Relaxed structures: P4/mmm BaNb4O6(001) on Pm-3m AuZn(100)

5 cells of BaNb4O6(001) on 9 of AuZn(100), with [2-10] along [010]; the film is strained by +0.8% and +0.8% in the plane and −0.4% along its normal. The learned potential PET-MAD placed the film on the substrate, for up to three pairs of terminations. DFT then relaxed up to 6 Å on each side of the interface, with the rest of the substrate held and the rest of the film rigid, and the same atoms of each slab alone.

The interface (36 Au, 10 Ba, 40 Nb, 60 O and 36 Zn atoms), relaxed in r2SCAN+rVV10:
182
Lattice="9.4196 0 0 0 9.4196 0 0 0 40.32" pbc="T T F"
Au 3.136 3.137 6.576
Au 6.275 3.137 6.576
Au 9.415 3.137 6.576
Au 3.136 6.277 6.576
Au 6.275 6.277 6.576
Au 9.415 6.277 6.576
Au 3.136 9.417 6.576
Au 6.275 9.417 6.576
Au 9.415 9.417 6.576
Zn 1.567 1.57 7.988
Zn 4.707 1.57 7.988
Zn 7.847 1.57 7.988
Zn 1.567 4.71 7.988
Zn 4.707 4.71 7.988
Zn 7.847 4.71 7.988
Zn 1.567 7.85 7.988
Zn 4.707 7.85 7.988
Zn 7.847 7.85 7.988
Au 0.002 0.003 9.644
Au 3.142 0.003 9.644
Au 6.282 0.003 9.644
Au 0.002 3.143 9.644
Au 3.142 3.143 9.644
Au 6.282 3.143 9.644
Au 0.002 6.283 9.644
Au 3.142 6.283 9.644
Au 6.282 6.283 9.644
Zn 1.57 1.573 11.188
Zn 4.71 1.573 11.188
Zn 7.85 1.573 11.188
Zn 1.57 4.713 11.188
Zn 4.71 4.713 11.188
Zn 7.85 4.713 11.188
Zn 1.57 7.852 11.188
Zn 4.71 7.852 11.188
Zn 7.85 7.852 11.188
Au 6.278 3.104 12.745
Au 3.159 3.196 12.689
Au 9.412 3.157 12.671
Au 0.031 9.36 12.716
Au 6.258 0.027 12.762
Au 3.137 6.289 12.761
Au 6.316 6.271 12.755
Au 9.387 6.276 12.774
Au 3.155 9.361 12.762
Zn 1.595 1.584 14.129
Zn 7.927 1.582 14.208
Zn 1.525 4.644 14.25
Zn 7.896 4.6 14.312
Zn 4.759 7.85 14.259
Zn 4.529 1.828 14.415
Zn 4.809 4.571 14.35
Zn 7.919 7.925 14.368
Zn 1.315 7.75 14.475
Au 2.873 0.019 15.713
Au 6.201 0.408 15.732
Au 3.132 6.082 15.662
Au 0.146 2.962 15.774
Au 6.49 6.241 15.762
Au 9.029 0.097 16.295
Au 3.097 3.127 16.567
Au 5.815 3.419 16.61
Au 9.33 6.874 16.765
Zn 4.707 7.939 16.831
Zn 8.09 4.652 17.076
Zn 1.329 4.824 17.095
Zn 1.439 1.358 17.421
Zn 7.701 2.007 17.367
Zn 4.502 1.133 17.506
Zn 2.236 7.704 17.528
Zn 7.131 8.111 17.523
Zn 4.703 5.488 17.625
O 3.889 0.502 19.496
O 1.011 1.348 19.492
O 7.56 2.242 19.505
O 1.883 4.232 19.546
O 8.436 5.107 19.545
O 5.55 5.987 19.501
O 2.758 7.096 19.509
O 6.681 8.79 19.502
Nb 8.581 0.364 19.582
Nb 2.873 2.438 19.593
O 4.727 3.254 19.601
Nb 6.596 4.099 19.576
Nb 0.835 6.07 19.594
O 0.021 7.949 19.604
Nb 4.711 7.964 19.564
Nb 3.798 0.413 21.579
O 5.676 1.349 21.624
Nb 0.969 1.359 21.585
Nb 7.558 2.275 21.589
O 0.011 3.234 21.619
Nb 4.726 3.243 21.647
Nb 1.891 4.191 21.613
O 3.768 5.133 21.633
Nb 8.467 5.111 21.612
Nb 5.645 6.066 21.587
Nb 2.843 7.03 21.588
O 7.538 6.995 21.632
Nb 0.01 7.946 21.647
O 1.903 8.904 21.622
Nb 6.609 8.876 21.589
Nb 8.489 0.414 23.621
Nb 2.836 2.295 23.622
Nb 6.604 4.181 23.625
Nb 0.954 6.064 23.626
Nb 4.718 7.949 23.612
O 3.788 0.417 23.697
O 0.956 1.355 23.698
O 7.552 2.294 23.702
O 4.723 3.236 23.747
O 1.892 4.181 23.723
O 8.487 5.117 23.721
O 5.656 6.063 23.703
O 2.834 7.015 23.704
O 0.014 7.949 23.747
O 6.607 8.884 23.701
O 8.487 0.41 25.689
Ba 5.663 1.354 25.688
O 2.835 2.294 25.689
Ba 0.011 3.237 25.688
O 6.603 4.178 25.689
Ba 3.779 5.121 25.688
O 0.952 6.062 25.689
Ba 7.547 7.005 25.688
O 4.719 7.946 25.689
Ba 1.895 8.889 25.688
O 3.778 0.411 27.661
O 0.952 1.353 27.663
O 7.546 2.295 27.661
O 4.72 3.237 27.663
O 1.894 4.179 27.661
O 8.488 5.121 27.663
O 5.662 6.063 27.661
O 2.836 7.005 27.663
O 0.01 7.947 27.661
O 6.604 8.889 27.663
Nb 8.488 0.411 27.759
Nb 2.836 2.295 27.759
Nb 6.604 4.179 27.759
Nb 0.952 6.063 27.759
Nb 4.72 7.947 27.759
Nb 3.777 0.413 29.762
Nb 0.951 1.354 29.762
O 5.659 1.352 29.788
Nb 7.545 2.297 29.762
O 0.007 3.236 29.788
Nb 4.719 3.238 29.762
Nb 1.893 4.181 29.762
O 3.775 5.12 29.788
Nb 8.486 5.122 29.762
Nb 5.661 6.065 29.762
Nb 2.835 7.006 29.762
O 7.543 7.004 29.788
Nb 0.01 7.949 29.762
O 1.891 8.888 29.788
Nb 6.603 8.89 29.762
Nb 8.488 0.413 31.79
Nb 2.836 2.297 31.79
Nb 6.604 4.181 31.79
Nb 0.952 6.065 31.79
Nb 4.72 7.949 31.79
O 3.777 0.412 31.889
O 0.949 1.356 31.889
O 7.545 2.296 31.889
O 4.716 3.24 31.889
O 1.893 4.18 31.889
O 8.484 5.124 31.889
O 5.661 6.064 31.889
O 2.833 7.008 31.889
O 0.009 7.948 31.889
O 6.6 8.892 31.889
Ba 5.664 1.357 33.7
Ba 0.012 3.241 33.7
Ba 3.78 5.125 33.7
Ba 7.548 7.009 33.7
Ba 1.896 8.893 33.7
O 8.48 0.408 33.819
O 2.828 2.292 33.819
O 6.596 4.176 33.819
O 0.944 6.06 33.819
O 4.712 7.944 33.819

The strained slab of P4/mmm BaNb4O6(001) alone (10 Ba, 40 Nb and 60 O atoms), relaxed in r2SCAN+rVV10:
110
Lattice="9.4196 0 0 0 9.4196 0 0 0 28" pbc="T T F"
O 3.769 0.365 6.871
O 0.942 1.307 6.871
O 7.537 2.249 6.871
O 4.71 3.191 6.871
O 1.885 4.133 6.871
O 8.479 5.074 6.871
O 5.652 6.016 6.871
O 2.827 6.958 6.871
O 0 7.901 6.871
O 6.594 8.842 6.871
Nb 8.479 0.365 6.976
Nb 2.827 2.249 6.976
Nb 6.595 4.133 6.976
Nb 0.943 6.017 6.976
Nb 4.711 7.901 6.976
Nb 3.768 0.366 8.916
Nb 0.943 1.307 8.916
Nb 7.536 2.25 8.916
Nb 4.711 3.191 8.916
Nb 1.885 4.133 8.916
Nb 8.478 5.074 8.916
Nb 5.652 6.017 8.916
Nb 2.826 6.958 8.916
Nb 0 7.901 8.916
Nb 6.594 8.842 8.916
O 5.652 1.307 8.98
O 0.001 3.191 8.98
O 3.769 5.075 8.98
O 7.536 6.959 8.98
O 1.885 8.843 8.98
O 3.769 0.365 11.048
Nb 8.478 0.365 10.961
O 0.942 1.307 11.048
Nb 2.826 2.249 10.961
O 7.537 2.249 11.048
O 4.71 3.191 11.048
O 1.885 4.133 11.048
Nb 6.594 4.133 10.961
O 8.478 5.075 11.048
Nb 0.943 6.017 10.961
O 5.653 6.017 11.048
O 2.826 6.959 11.048
O 0.001 7.901 11.048
Nb 4.71 7.901 10.961
O 6.594 8.843 11.048
O 8.477 0.364 13.015
Ba 5.653 1.307 13.015
O 2.826 2.248 13.015
Ba 0.001 3.191 13.015
O 6.593 4.132 13.015
Ba 3.769 5.075 13.015
O 0.942 6.016 13.015
Ba 7.537 6.959 13.015
O 4.71 7.9 13.015
Ba 1.885 8.843 13.015
O 3.768 0.365 14.988
O 0.942 1.307 14.989
O 7.536 2.249 14.988
O 4.71 3.191 14.989
O 1.885 4.133 14.988
O 8.478 5.075 14.989
O 5.652 6.017 14.988
O 2.826 6.959 14.989
O 0.001 7.901 14.988
O 6.594 8.843 14.989
Nb 8.478 0.365 15.085
Nb 2.826 2.249 15.085
Nb 6.594 4.133 15.085
Nb 0.942 6.017 15.085
Nb 4.71 7.901 15.085
Nb 3.768 0.367 17.088
Nb 0.941 1.308 17.088
O 5.649 1.306 17.115
Nb 7.535 2.251 17.088
Nb 4.709 3.192 17.088
O 9.417 3.19 17.115
Nb 1.884 4.135 17.088
O 3.765 5.074 17.115
Nb 8.477 5.076 17.088
Nb 5.652 6.019 17.088
Nb 2.825 6.96 17.088
O 7.533 6.958 17.115
Nb 0 7.903 17.088
O 1.881 8.842 17.115
Nb 6.593 8.844 17.088
Nb 8.478 0.367 19.116
Nb 2.826 2.251 19.116
Nb 6.594 4.135 19.116
Nb 0.942 6.019 19.116
Nb 4.71 7.903 19.116
O 3.767 0.366 19.215
O 0.939 1.31 19.215
O 7.535 2.25 19.215
O 4.707 3.194 19.215
O 1.883 4.134 19.215
O 8.475 5.078 19.215
O 5.651 6.018 19.215
O 2.823 6.962 19.215
O -0.001 7.902 19.215
O 6.591 8.846 19.215
Ba 5.654 1.311 21.026
Ba 0.002 3.195 21.026
Ba 3.77 5.079 21.026
Ba 7.538 6.963 21.026
Ba 1.886 8.847 21.026
O 8.47 0.362 21.146
O 2.818 2.246 21.146
O 6.586 4.13 21.146
O 0.934 6.014 21.146
O 4.702 7.898 21.146

The interface (36 Au, 10 Ba, 40 Nb, 60 O and 36 Zn atoms), relaxed in r2SCAN+rVV10:
182
Lattice="9.4196 0 0 0 9.4196 0 0 0 40.96" pbc="T T F"
Au 3.136 3.137 6.591
Au 6.275 3.137 6.591
Au 9.415 3.137 6.591
Au 3.136 6.277 6.591
Au 6.275 6.277 6.591
Au 9.415 6.277 6.591
Au 3.136 9.417 6.591
Au 6.275 9.417 6.591
Au 9.415 9.417 6.591
Zn 1.567 1.57 8.003
Zn 4.707 1.57 8.003
Zn 7.847 1.57 8.003
Zn 1.567 4.71 8.003
Zn 4.707 4.71 8.003
Zn 7.847 4.71 8.003
Zn 1.567 7.85 8.003
Zn 4.707 7.85 8.003
Zn 7.847 7.85 8.003
Au 0.002 0.003 9.659
Au 3.142 0.003 9.659
Au 6.282 0.003 9.659
Au 0.002 3.143 9.659
Au 3.142 3.143 9.659
Au 6.282 3.143 9.659
Au 0.002 6.283 9.659
Au 3.142 6.283 9.659
Au 6.282 6.283 9.659
Zn 1.57 1.573 11.204
Zn 4.71 1.573 11.204
Zn 7.85 1.573 11.204
Zn 1.57 4.713 11.204
Zn 4.71 4.713 11.204
Zn 7.85 4.713 11.204
Zn 1.57 7.852 11.204
Zn 4.71 7.852 11.204
Zn 7.85 7.852 11.204
Au 3.187 3.201 12.623
Au 6.345 6.313 12.74
Au 9.419 9.384 12.723
Au 6.206 3.157 12.756
Au 9.324 3.164 12.771
Au 0.003 6.301 12.775
Au 3.099 6.342 12.797
Au 3.141 9.308 12.821
Au 6.367 9.349 12.775
Zn 1.654 1.645 14.072
Zn 4.824 1.385 14.234
Zn 1.503 4.694 14.221
Zn 4.803 5.013 14.311
Zn 7.692 1.801 14.417
Zn 7.863 7.728 14.402
Zn 7.553 4.545 14.499
Zn 4.739 7.848 14.455
Zn 1.572 7.712 14.566
Au 3.345 3.15 15.412
Au 0.051 0.356 15.543
Au 9.204 5.878 15.867
Au 6.42 9.351 15.968
Au 3.398 6.447 16.342
Au 6.303 6.652 16.613
Au 6.397 2.501 16.822
Au 9.003 3.259 16.785
Zn 4.226 1.232 16.878
Zn 1.819 4.512 16.946
Zn 4.888 4.488 16.893
Au 2.393 8.905 16.882
Zn 1.71 1.911 16.981
Zn 8.497 7.99 17.056
Zn 8.597 0.981 17.935
Zn 4.812 8.38 17.883
Zn 7.125 4.692 17.98
Zn 1.182 6.784 17.951
O 8.678 0.994 19.89
O 7.005 4.76 19.927
O 1.26 6.628 19.909
O 4.954 8.439 19.87
Ba 5.865 1.925 20.033
O 3.101 2.866 20.029
Ba 3.994 5.661 19.997
Ba 2.145 0.078 20.077
Ba 0.312 3.775 20.063
Ba 7.743 7.547 20.089
O 6.841 0.028 21.899
O 4.032 0.964 21.911
O 1.195 1.918 21.915
O 7.796 2.854 21.911
O 4.989 3.808 21.905
O 2.155 4.752 21.919
O 8.754 5.69 21.915
O 5.907 6.612 21.903
O 3.088 7.565 21.904
O 0.254 8.512 21.898
Nb 8.72 0.974 21.993
Nb 3.097 2.865 21.984
Nb 6.878 4.739 22
Nb 1.21 6.633 21.996
Nb 4.961 8.494 21.989
O 2.146 0.032 24.013
Nb 6.853 0.032 24.01
Nb 4.032 0.967 24.022
Nb 1.194 1.913 24.022
O 5.914 1.915 24.016
Nb 7.799 2.856 24.017
O 0.264 3.801 24.017
Nb 4.979 3.801 24.024
Nb 2.146 4.751 24.026
O 4.032 5.684 24.02
Nb 8.742 5.684 24.018
Nb 5.914 6.626 24.013
Nb 3.09 7.568 24.014
O 7.798 7.568 24.014
Nb 0.26 8.516 24.012
Nb 8.741 0.974 26.024
Nb 3.089 2.858 26.024
Nb 6.857 4.742 26.024
Nb 1.205 6.626 26.024
Nb 4.973 8.51 26.024
O 6.855 0.034 26.12
O 4.032 0.974 26.121
O 1.204 1.918 26.12
O 7.8 2.858 26.121
O 4.971 3.802 26.12
O 2.148 4.742 26.121
O 8.739 5.686 26.12
O 5.916 6.626 26.121
O 3.087 7.57 26.12
O 0.264 8.51 26.121
Ba 2.148 0.033 28.094
O 8.74 0.973 28.095
Ba 5.916 1.917 28.094
O 3.088 2.857 28.095
Ba 0.264 3.8 28.094
O 6.856 4.741 28.095
Ba 4.032 5.684 28.094
O 1.204 6.625 28.095
Ba 7.8 7.568 28.094
O 4.972 8.508 28.095
O 6.857 0.031 30.055
O 4.031 0.975 30.053
Nb 8.742 0.975 30.134
O 1.206 1.915 30.055
Nb 3.09 2.859 30.134
O 7.798 2.859 30.053
O 4.973 3.799 30.055
O 2.147 4.742 30.053
Nb 6.858 4.743 30.134
O 8.741 5.683 30.055
Nb 1.206 6.627 30.134
O 5.915 6.626 30.053
O 3.09 7.567 30.055
O 0.263 8.51 30.053
Nb 4.974 8.51 30.134
O 2.147 0.032 32.108
O 5.914 1.915 32.108
O 0.263 3.799 32.108
O 4.03 5.683 32.108
O 7.798 7.567 32.108
Nb 6.857 0.033 32.207
Nb 4.035 0.969 32.205
Nb 1.205 1.917 32.207
Nb 7.803 2.853 32.205
Nb 4.973 3.801 32.207
Nb 2.151 4.737 32.205
Nb 8.741 5.685 32.207
Nb 5.919 6.621 32.205
Nb 3.089 7.569 32.207
Nb 0.267 8.505 32.205
Nb 8.745 0.982 34.133
Nb 3.094 2.866 34.133
Nb 6.861 4.75 34.133
Nb 1.21 6.633 34.133
Nb 4.978 8.517 34.133
O 6.855 0.034 34.253
O 4.032 0.977 34.255
O 1.203 1.917 34.253
O 7.8 2.861 34.255
O 4.971 3.801 34.253
O 2.148 4.745 34.255
O 8.738 5.685 34.253
O 5.916 6.629 34.255
O 3.087 7.569 34.253
O 0.264 8.513 34.255

The strained slab of P4/mmm BaNb4O6(001) alone (10 Ba, 40 Nb and 60 O atoms), relaxed in r2SCAN+rVV10:
110
Lattice="9.4196 0 0 0 9.4196 0 0 0 28" pbc="T T F"
O 8.781 1.07 6.845
O 3.13 2.954 6.845
O 6.897 4.838 6.845
O 1.246 6.722 6.845
O 5.014 8.606 6.845
Ba 2.19 0.13 7.002
Ba 5.957 2.014 7.002
Ba 0.306 3.897 7.002
Ba 4.074 5.781 7.002
Ba 7.841 7.665 7.002
O 6.898 0.129 8.789
O 4.073 1.071 8.79
O 1.247 2.013 8.789
O 7.841 2.955 8.79
O 5.014 3.897 8.789
O 2.189 4.839 8.79
O 8.782 5.78 8.789
O 5.957 6.723 8.79
O 3.131 7.664 8.789
O 0.305 8.607 8.79
Nb 8.783 1.071 8.864
Nb 3.131 2.955 8.864
Nb 6.899 4.839 8.864
Nb 1.247 6.723 8.864
Nb 5.015 8.606 8.864
O 2.188 0.129 10.888
Nb 6.899 0.129 10.915
Nb 4.073 1.071 10.915
Nb 1.247 2.013 10.915
O 5.956 2.013 10.888
Nb 7.841 2.955 10.915
O 0.305 3.897 10.888
Nb 5.015 3.897 10.915
Nb 2.189 4.839 10.915
O 4.072 5.78 10.888
Nb 8.783 5.781 10.915
Nb 5.957 6.723 10.915
Nb 3.131 7.665 10.915
O 7.84 7.664 10.888
Nb 0.305 8.607 10.915
Nb 8.783 1.07 12.915
Nb 3.131 2.954 12.915
Nb 6.899 4.838 12.915
Nb 1.247 6.722 12.915
Nb 5.015 8.606 12.915
O 6.897 0.13 13.011
O 4.074 1.071 13.012
O 1.246 2.014 13.011
O 7.842 2.954 13.012
O 5.014 3.898 13.011
O 2.19 4.838 13.012
O 8.781 5.782 13.011
O 5.958 6.722 13.012
O 3.13 7.666 13.011
O 0.306 8.606 13.012
Ba 2.19 0.129 14.985
O 8.782 1.069 14.986
Ba 5.958 2.013 14.985
O 3.131 2.953 14.986
Ba 0.306 3.897 14.985
O 6.898 4.837 14.986
Ba 4.074 5.78 14.985
O 1.247 6.721 14.986
Ba 7.842 7.664 14.985
O 5.014 8.605 14.986
O 6.9 0.127 16.946
O 4.073 1.071 16.945
O 1.248 2.011 16.946
O 7.841 2.955 16.945
O 5.016 3.895 16.946
O 2.189 4.839 16.945
O 8.784 5.779 16.946
O 5.957 6.723 16.945
O 3.132 7.663 16.946
O 0.305 8.606 16.945
Nb 8.784 1.071 17.026
Nb 3.132 2.955 17.026
Nb 6.9 4.839 17.026
Nb 1.248 6.723 17.026
Nb 5.016 8.607 17.026
O 2.189 0.128 18.999
O 5.957 2.011 18.999
O 0.305 3.895 18.999
O 4.073 5.779 18.999
O 7.84 7.663 18.999
Nb 6.899 0.129 19.098
Nb 4.077 1.065 19.096
Nb 1.247 2.013 19.098
Nb 7.845 2.949 19.096
Nb 5.015 3.897 19.098
Nb 2.193 4.833 19.096
Nb 8.783 5.781 19.098
Nb 5.961 6.717 19.096
Nb 3.131 7.665 19.098
Nb 0.309 8.601 19.096
Nb 8.787 1.078 21.024
Nb 3.136 2.962 21.024
Nb 6.904 4.846 21.024
Nb 1.252 6.729 21.024
Nb 5.02 8.613 21.024
O 6.897 0.13 21.144
O 4.074 1.073 21.146
O 1.245 2.014 21.144
O 7.842 2.957 21.146
O 5.013 3.897 21.144
O 2.19 4.841 21.146
O 8.781 5.781 21.144
O 5.958 6.725 21.146
O 3.129 7.665 21.144
O 0.306 8.609 21.146

The interface (36 Au, 10 Ba, 40 Nb, 60 O and 36 Zn atoms), relaxed in r2SCAN+rVV10:
182
Lattice="9.4196 0 0 0 9.4196 0 0 0 40.96" pbc="T T F"
Zn 1.566 1.569 6.664
Zn 4.706 1.569 6.664
Zn 7.846 1.569 6.664
Zn 1.566 4.709 6.664
Zn 4.706 4.709 6.664
Zn 7.846 4.709 6.664
Zn 1.566 7.849 6.664
Zn 4.706 7.849 6.664
Zn 7.846 7.849 6.664
Au 3.137 3.138 8.037
Au 6.277 3.138 8.037
Au 9.417 3.138 8.037
Au 3.137 6.277 8.037
Au 6.277 6.277 8.037
Au 9.417 6.277 8.037
Au 3.137 9.417 8.037
Au 6.277 9.417 8.037
Au 9.417 9.417 8.037
Zn 1.568 1.57 9.652
Zn 4.708 1.57 9.652
Zn 7.848 1.57 9.652
Zn 1.568 4.709 9.652
Zn 4.708 4.709 9.652
Zn 7.848 4.709 9.652
Zn 1.568 7.849 9.652
Zn 4.708 7.849 9.652
Zn 7.848 7.849 9.652
Au 3.138 3.137 11.186
Au 6.278 3.137 11.186
Au 9.418 3.137 11.186
Au 3.138 6.277 11.186
Au 6.278 6.277 11.186
Au 9.418 6.277 11.186
Au 3.138 9.417 11.186
Au 6.278 9.417 11.186
Au 9.418 9.417 11.186
Zn 1.545 1.568 12.745
Zn 1.527 4.717 12.749
Zn 7.846 1.504 12.773
Zn 4.731 1.63 12.76
Zn 4.756 4.675 12.758
Zn 7.845 4.769 12.757
Zn 1.652 7.838 12.772
Zn 4.672 7.811 12.773
Zn 7.798 7.851 12.772
Au 3.186 0.091 14.291
Au 9.347 3.145 14.265
Au 3.089 3.172 14.277
Au 6.403 3.152 14.318
Au 3.174 6.133 14.316
Au 0.014 6.374 14.293
Au 0.041 9.331 14.282
Au 6.166 9.4 14.305
Au 6.246 6.276 14.36
Zn 1.514 1.582 15.805
Zn 7.89 1.379 15.902
Zn 4.73 1.789 15.937
Zn 1.386 4.697 15.911
Zn 1.792 7.848 15.924
Zn 4.763 4.526 16.009
Zn 7.954 4.813 15.997
Zn 4.529 7.822 15.97
Zn 7.792 7.923 15.964
Au 6.1 0.011 17.328
Au 3.216 0.265 17.343
Au 6.556 3.081 17.347
Au 6.182 6.319 17.291
Au 0.176 9.311 17.332
Au 9.363 2.97 17.382
Au 2.888 3.188 17.389
Au 3.099 6.035 17.358
Au 0.057 6.476 17.355
Nb 4.074 0.776 20.047
Nb 7.826 2.699 20.04
Nb 2.213 4.584 20.034
Nb 0.293 8.346 20.047
O 8.763 0.813 20.067
O 5.947 1.737 20.064
O 3.148 2.678 20.069
O 0.312 3.648 20.06
O 6.905 4.58 20.07
O 4.089 5.516 20.071
O 1.249 6.457 20.062
Nb 5.972 6.458 20.054
O 7.842 7.406 20.066
O 5.019 8.33 20.068
O 2.183 9.267 20.074
Nb 8.782 0.809 22.092
O 1.248 1.748 22.148
Nb 5.957 1.746 22.098
Nb 3.13 2.695 22.091
Nb 0.308 3.631 22.086
Nb 6.904 4.568 22.098
Nb 4.066 5.509 22.1
Nb 1.249 6.455 22.096
Nb 7.846 7.401 22.098
Nb 5.014 8.345 22.102
Nb 2.189 9.282 22.096
O 5.017 3.629 22.157
O 8.786 5.516 22.156
O 3.132 7.397 22.159
O 6.899 9.283 22.16
Nb 4.074 0.804 24.128
Nb 7.842 2.689 24.126
Nb 2.19 4.572 24.126
Nb 5.96 6.457 24.129
Nb 0.305 8.341 24.128
O 8.784 0.806 24.231
O 5.957 1.748 24.233
O 3.131 2.688 24.228
O 0.306 3.63 24.225
O 6.9 4.573 24.233
O 4.074 5.515 24.233
O 1.247 6.456 24.23
O 7.843 7.399 24.234
O 5.017 8.34 24.235
O 2.19 9.284 24.233
O 4.074 0.804 26.191
Ba 1.25 1.748 26.191
O 7.842 2.688 26.191
Ba 5.018 3.631 26.191
O 2.19 4.572 26.191
Ba 8.785 5.515 26.191
O 5.958 6.456 26.191
Ba 3.134 7.399 26.191
O 0.306 8.34 26.191
Ba 6.902 9.283 26.191
O 8.785 0.806 28.164
O 5.959 1.747 28.165
O 3.133 2.689 28.164
O 0.307 3.631 28.165
O 6.901 4.573 28.164
O 4.075 5.515 28.165
O 1.249 6.457 28.164
O 7.843 7.399 28.165
O 5.017 8.341 28.164
O 2.191 9.283 28.165
Nb 4.075 0.805 28.262
Nb 7.842 2.689 28.262
Nb 2.191 4.573 28.262
Nb 5.958 6.457 28.262
Nb 0.307 8.341 28.262
Nb 8.784 0.807 30.264
O 1.246 1.746 30.291
Nb 5.957 1.748 30.265
Nb 3.132 2.691 30.264
Nb 0.306 3.632 30.265
O 5.014 3.63 30.291
Nb 6.9 4.575 30.264
Nb 4.074 5.516 30.265
O 8.782 5.514 30.291
Nb 1.248 6.459 30.264
O 3.13 7.398 30.291
Nb 7.841 7.4 30.265
Nb 5.016 8.343 30.264
Nb 2.189 9.284 30.265
O 6.898 9.282 30.291
Nb 4.075 0.807 32.292
Nb 7.843 2.691 32.292
Nb 2.191 4.575 32.292
Nb 5.959 6.459 32.292
Nb 0.307 8.343 32.292
O 8.784 0.807 32.392
O 5.955 1.75 32.391
O 3.132 2.691 32.392
O 0.303 3.634 32.391
O 6.9 4.574 32.392
O 4.071 5.518 32.391
O 1.248 6.458 32.392
O 7.839 7.402 32.391
O 5.016 8.342 32.392
O 2.187 9.286 32.391
Ba 1.251 1.752 34.202
Ba 5.019 3.635 34.202
Ba 8.786 5.519 34.202
Ba 3.135 7.403 34.202
Ba 6.902 9.287 34.202
O 4.067 0.802 34.322
O 7.835 2.686 34.322
O 2.183 4.57 34.322
O 5.951 6.454 34.322
O 0.299 8.338 34.322
